Relaxed point defects in YTaPt6 (P4/mmm)

Each is one defect in a periodic cell, named by the atoms that it adds and removes. Nearby atoms may have rearranged, and its site needn't be the most stable one. Unless it was free, the lattice is the bulk crystal's, which may come from another functional.

One interstitial Be atom (BePt48Ta8Y8), relaxed in r2SCAN with the lattice free:
65
Lattice="-8.0839 -8.0839 0 8.0839 0 -8.1188 16.1678 -16.1678 -16.2376" pbc="T T T"
Ta 12.129 -24.244 -20.297
Ta 12.129 -20.208 -20.297
Ta 16.152 -20.183 -20.263
Pt 14.154 -18.184 -20.279
Ta 16.178 -16.16 -20.297
Pt 18.196 -14.142 -20.29
Pt 12.158 -22.226 -18.411
Pt 14.155 -20.203 -18.381
Pt 12.135 -18.183 -18.381
Pt 16.172 -18.186 -18.381
Pt 14.152 -16.166 -18.381
Pt 18.196 -16.189 -18.411
Pt 16.149 -14.142 -18.411
Pt 18.196 -12.096 -18.411
Pt 10.112 -22.226 -16.557
Y 8.086 -20.201 -16.225
Pt 10.112 -18.182 -16.239
Y 8.094 -16.16 -16.231
Y 12.129 -16.16 -16.231
Pt 10.112 -14.142 -16.234
Pt 14.151 -14.142 -16.239
Y 12.129 -12.125 -16.231
Pt 14.154 -10.1 -16.227
Pt 6.058 -20.192 -14.067
Pt 8.077 -18.173 -14.067
Pt 6.081 -16.177 -14.067
Pt 10.112 -16.161 -14.074
Pt 8.093 -14.142 -14.074
Pt 12.13 -14.142 -14.074
Pt 10.112 -12.124 -14.074
Pt 12.146 -10.112 -14.067
Pt 6.093 -14.142 -12.153
Ta 8.094 -12.125 -12.178
Pt 6.07 -10.1 -12.16
Pt 10.112 -10.124 -12.153
Pt 10.112 -6.058 -12.16
Ta 4.071 -16.186 -12.144
Ta 4.071 -12.099 -12.144
Ta 8.068 -8.102 -12.144
Pt 4.049 -14.142 -10.275
Pt 6.068 -12.119 -10.262
Pt 4.051 -10.102 -10.262
Pt 8.089 -10.099 -10.262
Pt 6.071 -8.082 -10.262
Pt 10.112 -8.08 -10.275
Pt 8.09 -6.058 -10.275
Pt 10.112 -4.037 -10.275
Y 0.01 -12.125 -8.112
Pt 2.028 -10.103 -8.12
Y 0.002 -8.084 -8.106
Y 4.053 -8.084 -8.106
Pt 6.072 -6.058 -8.12
Y 4.053 -4.033 -8.106
Pt 6.07 -2.017 -8.109
Be 2.028 -6.058 -6.315
Pt -2.003 -12.108 -5.949
Pt -0.006 -10.112 -5.949
Pt 2.028 -8.211 -5.943
Pt -2.025 -8.093 -5.949
Pt -0.124 -6.058 -5.943
Pt 4.18 -6.058 -5.943
Pt 2.028 -3.906 -5.943
Pt 4.062 -2.005 -5.949
Pt -2.037 -6.058 -4.034
Pt 2.028 -1.993 -4.034
